Relaxed point defects in Sr2IrO4 (I4/mmm)

Each is one defect in a periodic cell, named by the atoms that it adds and removes. Nearby atoms may have rearranged, and its site needn't be the most stable one. Unless it was free, the lattice is the bulk crystal's, which may come from another functional.

One O vacancy (Ir9O35Sr18, net moment 8.8 μB), relaxed in r2SCAN:
62
Lattice="-5.8693 -5.8693 -6.3281 -5.8693 5.8693 -6.3281 5.8693 5.8693 -6.3281" pbc="T T T"
O -7.797 3.909 -14.72
O -3.942 3.909 -14.72
O -3.885 7.826 -14.684
Sr -9.687 1.956 -14.597
Sr -5.869 1.956 -14.577
Sr -2.052 1.956 -14.597
Sr -1.881 5.791 -14.468
Ir -7.798 0.022 -12.656
Ir -3.941 0.022 -12.656
O -9.789 0.272 -12.656
O -1.949 0.272 -12.656
O -7.445 1.956 -12.656
O -4.294 1.956 -12.656
O -1.949 3.641 -12.656
Ir -7.798 3.89 -12.656
Ir -3.941 3.89 -12.656
O -5.869 4.308 -12.656
O -3.652 5.849 -12.656
Ir -3.864 7.826 -12.656
O -1.915 7.826 -12.656
Sr -1.881 5.791 -10.844
Sr -9.687 1.956 -10.716
Sr -5.869 1.956 -10.735
Sr -2.052 1.956 -10.716
O -7.797 0.004 -10.592
O -3.942 0.004 -10.592
O 0 0.234 -10.603
O 0 3.678 -10.603
O -7.797 3.909 -10.592
O -3.942 3.909 -10.592
O -3.885 7.826 -10.628
O 0 7.826 -10.619
O -5.869 -2.191 -8.381
O -5.869 1.956 -8.365
O -1.985 1.956 -8.356
O -1.928 5.873 -8.392
O 1.928 5.873 -8.392
Sr 0 0.088 -8.189
Sr 0 3.825 -8.189
Sr -3.988 -0.078 -8.14
Sr -3.988 3.991 -8.14
Sr 3.988 3.991 -8.14
Ir -5.869 -5.472 -6.328
Ir -5.869 -2.354 -6.328
O -3.92 -2.228 -6.328
O -5.869 -0.11 -6.328
O -2.218 -0.02 -6.328
Ir -5.869 1.956 -6.328
O -3.954 1.956 -6.328
Ir -2.005 1.956 -6.328
O 0 1.956 -6.328
O -2.218 3.933 -6.328
O 2.218 3.933 -6.328
O -5.869 4.023 -6.328
O 0 5.474 -6.328
Sr -3.988 -0.078 -4.516
Sr 0 0.088 -4.467
Sr 0 3.825 -4.467
Sr -3.988 3.991 -4.516
Sr 3.988 3.991 -4.516
O -1.985 1.956 -4.3
O 0 0.234 -2.053
